Relaxed structures from a DFT study of C at the coincidence interface of Cu(111) with Ta-terminated rock-salt TaN(111)

They can include metastable forms and reference structures, such as a clean host or a free molecule. Learned potentials proposed many of the starting structures, and made any amorphous part.

A slab (CCu91N27Ta36), relaxed in r2SCAN with the first 31 atoms held:
155
Lattice="8.849 2.1896 0 -6.3207 6.5687 0 0 0 35.55" pbc="T T F"
N 3.069 7.155 13.028
N 7.215 2.768 13.059
N 2.068 4.055 13.083
N 5.17 4.877 13.058
N -0.067 6.263 13.091
N 1.239 1.227 13.166
N 4.241 1.917 13.184
N -0.879 3.367 13.219
N -2.952 5.534 13.167
Ta 1.726 5.855 14.301
Ta -3.363 7.284 14.332
Ta 0.859 2.966 14.448
Ta 3.802 3.659 14.387
Ta -1.238 5.134 14.439
Ta 4.595 6.515 14.43
Ta -0.328 8.025 14.405
Ta 2.549 8.716 14.428
Ta 6.714 4.328 14.551
Cu 2.815 2.217 16.544
Cu 1.881 4.418 16.527
Cu 0.386 6.465 16.525
Cu 2.893 6.743 16.546
Cu 5.226 2.514 16.648
Cu 4.375 4.782 16.629
Cu -4.516 6.466 16.57
Cu -1.986 6.762 16.557
Cu 0.352 1.827 16.685
Cu 7.64 2.165 16.657
Cu -0.539 4.129 16.67
Cu -2.955 4.54 16.66
Cu -2.065 2.259 17.023
Ta -1.97 2.308 6.515
Ta 0.164 0.096 6.56
Ta 3.099 0.857 6.594
Ta 5.986 1.535 6.604
Ta 0.991 3.023 6.597
Ta 3.889 3.722 6.605
Ta -4.096 4.519 6.561
Ta -1.14 5.234 6.598
Ta 1.828 5.96 6.769
N -0.329 1.806 7.837
N 5.634 3.296 7.777
N -2.409 3.967 7.843
N 0.341 4.531 7.946
N 3.697 5.445 7.868
N -4.488 6.207 7.854
N 1.386 7.846 7.858
N 2.627 2.466 7.966
N -1.629 6.893 7.967
Ta 2.21 4.316 8.974
Ta 0.204 6.407 8.977
Ta 3.054 7.14 9.144
Ta 1.235 1.204 9.243
Ta 4.443 2.147 9.248
Ta 7.238 2.852 9.246
Ta 5.262 4.908 9.247
Ta -0.884 3.35 9.286
Ta -2.945 5.56 9.252
N 3.084 0.85 10.245
N 1.027 3.055 10.32
N -1.099 5.266 10.318
N 3.734 3.795 10.463
N 1.742 5.875 10.496
N -0.266 7.944 10.475
N 4.606 6.539 10.615
N 2.517 8.71 10.624
N 6.735 4.346 10.798
Ta 5.392 3.071 11.745
Ta -4.461 6.226 11.729
Ta -0.267 1.835 11.767
Ta 2.562 2.367 11.754
Ta -2.372 4.015 11.764
Ta 0.362 4.545 11.761
Ta -1.74 6.816 11.754
Ta 3.384 5.316 11.923
Ta 1.24 7.537 11.933
Cu 1.715 5.874 18.646
Cu 1.737 1.468 18.729
Cu 4.211 1.505 18.719
Cu 3.027 3.704 18.652
Cu -0.815 5.834 18.662
Cu -3.317 5.911 18.728
Cu 4.265 5.974 18.723
Cu 0.356 8.032 18.738
Cu 2.938 8.099 18.665
Cu 0.533 3.618 18.754
Cu -0.812 1.449 18.881
Cu -2.035 3.727 18.882
Cu 5.467 3.708 18.861
Cu 2.976 5.144 20.746
Cu 0.473 0.754 20.837
Cu 2.982 0.766 20.818
Cu 1.738 2.946 20.805
Cu 4.222 2.942 20.826
Cu 0.453 5.146 20.761
Cu -4.61 5.163 20.786
Cu -2.074 5.173 20.838
Cu 5.496 5.161 20.849
Cu -0.829 7.322 20.799
Cu 1.712 7.333 20.756
Cu 6.756 2.935 20.857
Cu -0.792 2.955 20.863
Cu 1.71 4.411 22.846
Cu 2.976 6.597 22.831
Cu -2.081 2.219 22.897
Cu 0.457 2.212 22.897
Cu 2.971 2.213 22.893
Cu 5.493 2.216 22.892
Cu 8.032 2.213 22.878
Cu -3.34 4.418 22.878
Cu -0.808 4.419 22.884
Cu 4.229 4.408 22.867
Cu -4.599 6.592 22.886
Cu -2.078 6.605 22.896
Cu 0.447 6.602 22.854
Cu -2.076 3.675 24.947
Cu 0.453 3.677 24.938
Cu 2.969 3.679 24.932
Cu 5.492 3.68 24.947
Cu 1.714 5.874 24.907
Cu 4.24 5.871 24.908
Cu 0.423 8.067 24.949
Cu 2.966 8.056 24.917
Cu -0.825 1.485 24.955
Cu 1.717 1.476 24.96
Cu 4.23 1.479 24.964
Cu -3.334 5.857 24.961
Cu -0.815 5.864 24.957
Cu 0.434 0.754 26.986
Cu -0.789 2.948 27.002
Cu 1.732 2.93 26.995
Cu 4.23 2.919 26.992
Cu 6.741 2.996 27.041
Cu -4.652 5.136 26.961
Cu -2.073 5.077 27.045
Cu 0.497 5.144 26.986
Cu 3.003 5.148 26.971
Cu 5.493 5.137 26.985
Cu -3.339 7.268 27.039
Cu -0.857 7.295 27.032
Cu 1.664 7.362 26.959
Cu 0.532 2.174 29.034
Cu 5.502 2.193 29.047
Cu 7.973 2.301 29.039
Cu 1.926 4.333 29.017
Cu 4.293 4.302 29.02
Cu -4.693 6.585 29.035
Cu 2.768 6.619 28.992
Cu 0.408 6.654 29.036
Cu 3.039 2.094 29.05
Cu -2.045 2.482 29.148
Cu -3.779 4.365 29.095
Cu -0.373 4.395 29.129
Cu -2.112 6.353 29.202
C -2.082 4.417 29.651

A slab (CCu90N27Ta36), relaxed in r2SCAN with the first 31 atoms held:
154
Lattice="8.849 2.1896 0 -6.3207 6.5687 0 0 0 35.55" pbc="T T F"
N 3.069 7.155 13.028
N 7.215 2.768 13.059
N 2.068 4.055 13.083
N 5.17 4.877 13.058
N -0.067 6.263 13.091
N 1.239 1.227 13.166
N 4.241 1.917 13.184
N -0.879 3.367 13.219
N -2.952 5.534 13.167
Ta 1.726 5.855 14.301
Ta -3.363 7.284 14.332
Ta 0.859 2.966 14.448
Ta 3.802 3.659 14.387
Ta -1.238 5.134 14.439
Ta 4.595 6.515 14.43
Ta -0.328 8.025 14.405
Ta 2.549 8.716 14.428
Ta 6.714 4.328 14.551
Cu 2.815 2.217 16.544
Cu 1.881 4.418 16.527
Cu 0.386 6.465 16.525
Cu 2.893 6.743 16.546
Cu 5.226 2.514 16.648
Cu 4.375 4.782 16.629
Cu -4.516 6.466 16.57
Cu -1.986 6.762 16.557
Cu 0.352 1.827 16.685
Cu 7.64 2.165 16.657
Cu -0.539 4.129 16.67
Cu -2.955 4.54 16.66
Cu -2.065 2.259 17.023
Ta -1.97 2.309 6.514
Ta 0.164 0.096 6.56
Ta 3.099 0.857 6.595
Ta 5.986 1.535 6.605
Ta 0.991 3.024 6.597
Ta 3.889 3.722 6.606
Ta -4.096 4.519 6.561
Ta -1.141 5.234 6.598
Ta 1.827 5.959 6.77
N -0.329 1.807 7.836
N 5.635 3.296 7.777
N -2.409 3.968 7.843
N 0.341 4.532 7.947
N 3.697 5.445 7.869
N -4.488 6.206 7.855
N 1.385 7.846 7.857
N 2.627 2.466 7.966
N -1.629 6.893 7.968
Ta 2.21 4.316 8.974
Ta 0.204 6.407 8.977
Ta 3.052 7.139 9.143
Ta 1.234 1.204 9.242
Ta 4.443 2.147 9.247
Ta 7.239 2.852 9.246
Ta 5.262 4.908 9.247
Ta -0.884 3.35 9.286
Ta -2.944 5.56 9.254
N 3.083 0.851 10.246
N 1.027 3.056 10.32
N -1.098 5.265 10.318
N 3.734 3.795 10.463
N 1.742 5.875 10.496
N -0.267 7.945 10.476
N 4.606 6.539 10.614
N 2.517 8.71 10.625
N 6.735 4.345 10.798
Ta 5.391 3.071 11.746
Ta -4.461 6.226 11.73
Ta -0.267 1.835 11.767
Ta 2.562 2.367 11.754
Ta -2.372 4.015 11.764
Ta 0.361 4.545 11.761
Ta -1.74 6.815 11.754
Ta 3.384 5.316 11.923
Ta 1.241 7.537 11.933
Cu 1.716 5.874 18.647
Cu 1.738 1.469 18.732
Cu 4.211 1.505 18.72
Cu 3.028 3.704 18.653
Cu -0.814 5.832 18.661
Cu -3.317 5.911 18.727
Cu 4.265 5.973 18.726
Cu 0.355 8.03 18.735
Cu 2.938 8.099 18.664
Cu 0.532 3.618 18.753
Cu -0.812 1.449 18.878
Cu -2.036 3.725 18.881
Cu 5.467 3.708 18.861
Cu 0.472 0.758 20.838
Cu 2.982 0.767 20.818
Cu 1.739 2.949 20.809
Cu 4.224 2.942 20.827
Cu 0.455 5.145 20.759
Cu 2.977 5.144 20.75
Cu -4.61 5.165 20.787
Cu -2.076 5.171 20.834
Cu -0.827 7.32 20.797
Cu 1.715 7.334 20.753
Cu 6.76 2.933 20.854
Cu -0.791 2.953 20.86
Cu 5.497 5.159 20.854
Cu 0.459 6.601 22.844
Cu 2.979 6.598 22.838
Cu -2.075 2.211 22.896
Cu 0.459 2.218 22.904
Cu 2.974 2.214 22.896
Cu 5.498 2.212 22.89
Cu 8.038 2.212 22.881
Cu -3.345 4.416 22.875
Cu -0.805 4.416 22.87
Cu 1.713 4.412 22.857
Cu 4.23 4.404 22.873
Cu -4.605 6.599 22.884
Cu -2.076 6.607 22.885
Cu -2.074 3.674 24.92
Cu 0.451 3.682 24.948
Cu 2.972 3.676 24.943
Cu 5.5 3.677 24.945
Cu -3.353 5.876 24.921
Cu -0.801 5.874 24.92
Cu 1.718 5.873 24.922
Cu 4.238 5.865 24.922
Cu 0.441 8.053 24.94
Cu 2.971 8.059 24.936
Cu -0.809 1.486 24.967
Cu 1.726 1.481 24.979
Cu 4.238 1.483 24.965
Cu -2.106 5.136 26.908
Cu 0.462 0.767 27.027
Cu 1.714 2.938 27.008
Cu 4.238 2.94 27.002
Cu 6.772 2.943 27.001
Cu -0.827 2.974 27.017
Cu -4.642 5.124 26.974
Cu 0.448 5.146 26.992
Cu 2.966 5.134 26.991
Cu 5.496 5.122 26.988
Cu -0.813 7.316 27.041
Cu 1.706 7.337 26.989
Cu -3.289 7.299 27.086
C -2.743 5.989 28.573
Cu -2.09 2.237 29.046
Cu 2.943 2.249 29.044
Cu 0.409 2.263 29.048
Cu 5.527 2.266 29.024
Cu 1.626 4.424 29.038
Cu 4.18 4.372 29.044
Cu -1.003 4.667 29
Cu 2.941 6.587 29.05
Cu 0.493 6.659 29.033
Cu 8.061 2.25 29.053
Cu -3.455 4.294 29.081
Cu -4.569 6.585 29.08

A slab (Cu90N27Ta36), relaxed in r2SCAN with the first 31 atoms held:
153
Lattice="8.849 2.1896 0 -6.3207 6.5687 0 0 0 35.55" pbc="T T F"
N 3.069 7.155 13.028
N 7.215 2.768 13.059
N 2.068 4.055 13.083
N 5.171 4.877 13.058
N -0.067 6.263 13.091
N 1.239 1.227 13.166
N 4.241 1.916 13.184
N -0.879 3.367 13.219
N -2.952 5.534 13.167
Ta 1.726 5.855 14.301
Ta -3.363 7.284 14.332
Ta 0.859 2.966 14.448
Ta 3.802 3.659 14.387
Ta -1.238 5.134 14.439
Ta 4.595 6.514 14.43
Ta -0.328 8.025 14.405
Ta 2.549 8.715 14.428
Ta 6.714 4.328 14.551
Cu 2.815 2.217 16.544
Cu 1.881 4.418 16.527
Cu 0.386 6.465 16.525
Cu 2.893 6.743 16.546
Cu 5.226 2.514 16.648
Cu 4.375 4.782 16.629
Cu -4.516 6.466 16.57
Cu -1.986 6.762 16.556
Cu 0.352 1.827 16.685
Cu 7.64 2.165 16.657
Cu -0.539 4.129 16.67
Cu -2.955 4.54 16.66
Cu -2.065 2.259 17.023
Ta -1.972 2.307 6.516
Ta 0.163 0.092 6.567
Ta 3.095 0.853 6.597
Ta 5.982 1.531 6.604
Ta 0.988 3.02 6.598
Ta 3.885 3.718 6.606
Ta -4.1 4.517 6.568
Ta -1.144 5.232 6.599
Ta 1.824 5.956 6.772
N -0.332 1.805 7.839
N 5.632 3.293 7.777
N -2.41 3.964 7.846
N 0.338 4.529 7.947
N 3.698 5.436 7.871
N -4.49 6.205 7.863
N 1.377 7.848 7.86
N 2.627 2.465 7.967
N -1.631 6.893 7.968
Ta 2.207 4.314 8.975
Ta 0.202 6.405 8.978
Ta 3.045 7.132 9.134
Ta 1.235 1.21 9.247
Ta 4.443 2.146 9.248
Ta 7.234 2.853 9.248
Ta 5.263 4.904 9.249
Ta -0.885 3.349 9.288
Ta -2.94 5.559 9.256
N 3.083 0.849 10.247
N 1.027 3.058 10.323
N -1.097 5.265 10.32
N 3.733 3.794 10.464
N 1.742 5.875 10.495
N -0.267 7.943 10.477
N 4.602 6.541 10.608
N 2.519 8.706 10.617
N 6.735 4.346 10.801
Ta 5.392 3.07 11.746
Ta -4.461 6.226 11.73
Ta -0.267 1.831 11.766
Ta 2.562 2.366 11.755
Ta -2.374 4.015 11.763
Ta 0.362 4.545 11.763
Ta -1.741 6.815 11.755
Ta 3.385 5.317 11.923
Ta 1.242 7.537 11.932
Cu 1.718 5.876 18.647
Cu 1.74 1.471 18.73
Cu 4.214 1.508 18.719
Cu 3.03 3.707 18.651
Cu -0.813 5.837 18.662
Cu -3.314 5.914 18.728
Cu 4.269 5.977 18.723
Cu 0.358 8.036 18.74
Cu 2.941 8.101 18.664
Cu 0.535 3.622 18.752
Cu -0.81 1.453 18.879
Cu -2.032 3.73 18.881
Cu 5.469 3.712 18.861
Cu 2.981 5.149 20.747
Cu 0.476 0.757 20.835
Cu 2.984 0.768 20.819
Cu 4.226 2.947 20.826
Cu 1.742 2.951 20.801
Cu 0.455 5.149 20.758
Cu -4.607 5.167 20.788
Cu -2.074 5.176 20.839
Cu -0.828 7.323 20.798
Cu 1.715 7.335 20.754
Cu 6.762 2.941 20.858
Cu -0.789 2.96 20.862
Cu 5.5 5.166 20.853
Cu 1.714 4.416 22.842
Cu 0.45 6.605 22.846
Cu 2.978 6.599 22.836
Cu -2.077 2.225 22.899
Cu 0.46 2.22 22.89
Cu 2.976 2.219 22.889
Cu 5.498 2.22 22.887
Cu 8.041 2.214 22.876
Cu -3.342 4.424 22.885
Cu -0.808 4.425 22.882
Cu 4.233 4.415 22.869
Cu -4.598 6.596 22.888
Cu -2.078 6.612 22.899
Cu -0.815 1.49 24.942
Cu 1.718 1.486 24.949
Cu -2.078 3.695 24.944
Cu 0.452 3.685 24.931
Cu 2.972 3.685 24.928
Cu 5.497 3.687 24.941
Cu -0.814 5.88 24.946
Cu 1.709 5.873 24.91
Cu 4.237 5.878 24.925
Cu 0.441 8.059 24.93
Cu 2.976 8.054 24.932
Cu 4.239 1.494 24.963
Cu -3.339 5.875 24.962
Cu 2.995 0.745 27.045
Cu 0.447 0.756 26.989
Cu -0.821 2.948 26.985
Cu 1.708 2.943 26.984
Cu 4.233 2.943 26.998
Cu 6.764 2.945 26.985
Cu -4.605 5.141 26.997
Cu 0.439 5.141 26.988
Cu 2.971 5.139 26.974
Cu 5.503 5.143 26.981
Cu -2.079 5.162 27.035
Cu -0.837 7.318 27.032
Cu 1.704 7.326 26.975
Cu -2.081 2.225 29.031
Cu 0.447 2.208 29.034
Cu 2.959 2.241 29.011
Cu 5.51 2.24 29.006
Cu 8.018 2.216 29.032
Cu -3.362 4.387 29.005
Cu -0.805 4.385 29.005
Cu 1.705 4.413 29.029
Cu 4.232 4.403 29.032
Cu -4.64 6.594 29.013
Cu 0.468 6.594 29.002
Cu 2.977 6.595 29.029

A slab (CCu91N27Ta36), relaxed in r2SCAN with the first 31 atoms held:
155
Lattice="8.849 2.1896 0 -6.3207 6.5687 0 0 0 35.55" pbc="T T F"
N 3.069 7.155 13.028
N 7.215 2.768 13.059
N 2.068 4.055 13.083
N 5.17 4.877 13.058
N -0.067 6.263 13.091
N 1.239 1.227 13.166
N 4.241 1.917 13.184
N -0.879 3.367 13.219
N -2.952 5.534 13.167
Ta 1.726 5.855 14.301
Ta -3.363 7.284 14.332
Ta 0.859 2.966 14.448
Ta 3.802 3.659 14.387
Ta -1.238 5.134 14.439
Ta 4.595 6.515 14.43
Ta -0.328 8.025 14.405
Ta 2.549 8.716 14.428
Ta 6.714 4.328 14.551
Cu 2.815 2.217 16.544
Cu 1.881 4.418 16.527
Cu 0.386 6.465 16.525
Cu 2.893 6.743 16.546
Cu 5.226 2.514 16.648
Cu 4.375 4.782 16.629
Cu -4.516 6.466 16.57
Cu -1.986 6.762 16.557
Cu 0.352 1.827 16.685
Cu 7.64 2.165 16.657
Cu -0.539 4.129 16.67
Cu -2.955 4.54 16.66
Cu -2.065 2.259 17.023
Ta -1.971 2.309 6.514
Ta 0.163 0.095 6.561
Ta 3.098 0.857 6.596
Ta 5.985 1.535 6.605
Ta 0.99 3.023 6.598
Ta 3.888 3.722 6.606
Ta -4.097 4.519 6.562
Ta -1.141 5.234 6.598
Ta 1.827 5.959 6.77
N -0.33 1.807 7.837
N 5.635 3.296 7.777
N -2.409 3.968 7.844
N 0.34 4.531 7.947
N 3.697 5.444 7.869
N -4.488 6.206 7.856
N 1.383 7.846 7.858
N 2.627 2.466 7.967
N -1.63 6.893 7.968
Ta 2.209 4.316 8.974
Ta 0.204 6.407 8.977
Ta 3.051 7.139 9.143
Ta 1.234 1.205 9.242
Ta 4.443 2.147 9.247
Ta 7.238 2.853 9.247
Ta 5.262 4.908 9.247
Ta -0.884 3.35 9.286
Ta -2.944 5.561 9.255
N 3.083 0.851 10.246
N 1.027 3.056 10.32
N -1.098 5.265 10.319
N 3.734 3.795 10.463
N 1.742 5.875 10.496
N -0.267 7.945 10.476
N 4.605 6.54 10.614
N 2.518 8.71 10.624
N 6.735 4.345 10.799
Ta 5.392 3.071 11.746
Ta -4.461 6.226 11.73
Ta -0.267 1.835 11.767
Ta 2.562 2.367 11.754
Ta -2.373 4.015 11.764
Ta 0.362 4.545 11.762
Ta -1.74 6.816 11.754
Ta 3.385 5.316 11.923
Ta 1.241 7.537 11.932
Cu 1.718 5.875 18.647
Cu 1.741 1.468 18.728
Cu 4.215 1.505 18.719
Cu 3.031 3.705 18.651
Cu -0.813 5.834 18.663
Cu -3.315 5.912 18.728
Cu 4.267 5.973 18.726
Cu 0.36 8.031 18.74
Cu 2.94 8.098 18.666
Cu 0.536 3.618 18.75
Cu -0.808 1.45 18.88
Cu -2.034 3.727 18.881
Cu 5.47 3.709 18.861
Cu 0.479 0.755 20.836
Cu 2.985 0.767 20.818
Cu 1.742 2.95 20.8
Cu 4.227 2.944 20.826
Cu 0.456 5.145 20.757
Cu 2.98 5.145 20.751
Cu -4.605 5.165 20.789
Cu -2.072 5.173 20.838
Cu -0.825 7.322 20.8
Cu 1.718 7.332 20.762
Cu 6.762 2.937 20.855
Cu -0.789 2.956 20.86
Cu 5.499 5.162 20.852
Cu 1.713 4.41 22.849
Cu 0.455 6.596 22.848
Cu 2.985 6.595 22.842
Cu -2.076 2.219 22.896
Cu 0.461 2.215 22.889
Cu 2.977 2.217 22.887
Cu 5.502 2.218 22.889
Cu 8.044 2.212 22.875
Cu -3.34 4.417 22.884
Cu -0.806 4.418 22.878
Cu 4.235 4.409 22.875
Cu -4.594 6.593 22.889
Cu -2.075 6.606 22.893
Cu -0.815 1.489 24.949
Cu -2.075 3.68 24.942
Cu 0.449 3.678 24.94
Cu 2.973 3.678 24.936
Cu -0.811 5.866 24.939
Cu 1.718 5.865 24.913
Cu 4.247 5.869 24.936
Cu 0.447 8.056 24.929
Cu 2.983 8.053 24.931
Cu 1.717 1.486 24.95
Cu 4.24 1.492 24.954
Cu 5.503 3.683 24.951
Cu -3.334 5.865 24.958
Cu 2.976 0.749 27.007
Cu 0.442 0.76 26.994
Cu 1.708 2.945 26.998
Cu 4.24 2.946 27
Cu 6.766 2.94 26.997
Cu -0.823 2.95 27.013
Cu -4.608 5.134 27
Cu -2.077 5.122 27.018
Cu 0.454 5.132 26.991
Cu 2.989 5.135 26.984
Cu 5.516 5.139 27.014
Cu -0.819 7.311 26.992
Cu 1.714 7.32 26.965
Cu 2.975 2.211 29.034
Cu 5.492 2.171 29.024
Cu 8.034 2.184 29.021
Cu 1.754 4.41 29.02
Cu 4.241 4.391 29.047
Cu -4.637 6.619 29.029
Cu 0.471 6.602 29.018
Cu 2.957 6.6 29.019
Cu 0.457 2.216 29.05
Cu 6.767 4.287 29.118
Cu -3.435 4.458 29.119
Cu -0.716 4.454 29.116
Cu -2.087 6.597 29.053
C -2.075 3.668 30.047

A slab (CCu91N27Ta36), relaxed in r2SCAN with the first 31 atoms held:
155
Lattice="8.849 2.1896 0 -6.3207 6.5687 0 0 0 35.55" pbc="T T F"
N 3.069 7.155 13.028
N 7.215 2.768 13.059
N 2.068 4.055 13.083
N 5.17 4.877 13.058
N -0.067 6.263 13.091
N 1.239 1.227 13.166
N 4.241 1.917 13.184
N -0.879 3.367 13.219
N -2.952 5.534 13.167
Ta 1.726 5.855 14.301
Ta -3.363 7.284 14.332
Ta 0.859 2.966 14.448
Ta 3.802 3.659 14.387
Ta -1.238 5.134 14.439
Ta 4.595 6.515 14.43
Ta -0.328 8.025 14.405
Ta 2.549 8.716 14.428
Ta 6.714 4.328 14.551
Cu 2.815 2.217 16.544
Cu 1.881 4.418 16.527
Cu 0.386 6.465 16.525
Cu 2.893 6.743 16.546
Cu 5.226 2.514 16.648
Cu 4.375 4.782 16.629
Cu -4.516 6.466 16.57
Cu -1.986 6.762 16.557
Cu 0.352 1.827 16.685
Cu 7.64 2.165 16.657
Cu -0.539 4.129 16.67
Cu -2.955 4.54 16.66
Cu -2.065 2.259 17.023
Ta -1.979 2.303 6.522
Ta 0.159 0.088 6.574
Ta 3.089 0.849 6.602
Ta 5.977 1.527 6.603
Ta 0.985 3.018 6.599
Ta 3.879 3.715 6.604
Ta -4.106 4.516 6.574
Ta -1.149 5.23 6.6
Ta 1.819 5.953 6.774
N -0.336 1.805 7.839
N 5.627 3.29 7.781
N -2.413 3.963 7.848
N 0.333 4.526 7.948
N 3.698 5.428 7.874
N -4.493 6.202 7.873
N 1.367 7.848 7.863
N 2.627 2.464 7.967
N -1.633 6.894 7.968
Ta 2.203 4.312 8.975
Ta 0.199 6.402 8.978
Ta 3.037 7.125 9.126
Ta 1.232 1.215 9.248
Ta 4.442 2.146 9.25
Ta 7.232 2.854 9.25
Ta -0.886 3.349 9.289
Ta 5.263 4.903 9.251
Ta -2.934 5.56 9.261
N 3.079 0.85 10.249
N 1.026 3.059 10.327
N -1.095 5.264 10.325
N 3.732 3.794 10.463
N 1.741 5.875 10.493
N -0.268 7.944 10.478
N 4.599 6.544 10.601
N 2.521 8.703 10.61
N 6.734 4.345 10.804
Ta 5.389 3.071 11.748
Ta -4.462 6.225 11.731
Ta -0.268 1.829 11.765
Ta 2.563 2.366 11.756
Ta -2.377 4.015 11.763
Ta 0.362 4.546 11.765
Ta -1.742 6.814 11.756
Ta 3.385 5.316 11.922
Ta 1.242 7.538 11.934
Cu 1.718 5.878 18.648
Cu 1.74 1.471 18.732
Cu 4.215 1.507 18.719
Cu 3.031 3.706 18.652
Cu -0.811 5.836 18.663
Cu -3.315 5.915 18.728
Cu 4.268 5.976 18.724
Cu 0.359 8.034 18.741
Cu 2.94 8.102 18.663
Cu 0.536 3.623 18.75
Cu -0.808 1.454 18.879
Cu -2.034 3.73 18.88
Cu 5.47 3.712 18.862
Cu 2.982 5.147 20.746
Cu 0.478 0.759 20.836
Cu 2.987 0.771 20.821
Cu 4.228 2.947 20.825
Cu 1.741 2.953 20.804
Cu 0.457 5.15 20.761
Cu -4.606 5.167 20.788
Cu -2.074 5.177 20.838
Cu -0.825 7.323 20.799
Cu 1.718 7.336 20.757
Cu 6.765 2.941 20.856
Cu -0.789 2.962 20.859
Cu 5.5 5.165 20.854
Cu 1.715 4.418 22.849
Cu 0.456 6.604 22.848
Cu 2.982 6.596 22.84
Cu -2.075 2.224 22.898
Cu 0.458 2.22 22.889
Cu 2.979 2.223 22.889
Cu 5.505 2.221 22.887
Cu 8.045 2.213 22.878
Cu -3.341 4.42 22.885
Cu -0.808 4.424 22.882
Cu 4.236 4.413 22.873
Cu -4.596 6.595 22.886
Cu -2.073 6.611 22.895
Cu -0.815 1.489 24.944
Cu 1.715 1.489 24.947
Cu 0.45 3.682 24.933
Cu 2.975 3.687 24.934
Cu 5.501 3.686 24.95
Cu -0.809 5.878 24.94
Cu 1.715 5.871 24.921
Cu 4.245 5.872 24.938
Cu 0.452 8.061 24.937
Cu 2.985 8.052 24.933
Cu 4.242 1.499 24.953
Cu -2.077 3.683 24.951
Cu -3.336 5.869 24.951
Cu 0.445 0.755 26.99
Cu 2.978 0.753 26.998
Cu -0.816 2.943 27.003
Cu 1.715 2.949 26.988
Cu 4.236 2.955 27.008
Cu 6.771 2.954 26.999
Cu -4.603 5.134 27.006
Cu -2.082 5.138 27.004
Cu 0.44 5.135 26.987
Cu 2.979 5.132 26.991
Cu 5.505 5.139 27.024
Cu -0.81 7.339 26.996
Cu 1.721 7.316 26.986
Cu 0.476 2.2 29.029
Cu 2.951 2.199 29.034
Cu 5.518 2.221 29.047
Cu 8.071 2.17 29.021
Cu -0.824 4.414 29.046
Cu 1.656 4.392 29.02
Cu -4.611 6.622 29.035
Cu -2.061 6.649 29.029
Cu 0.45 6.594 29.024
Cu 2.972 6.578 29.043
Cu -1.954 2.137 29.123
Cu 4.111 4.339 29.123
Cu -3.338 4.55 29.126
C 5.506 5.131 29.98
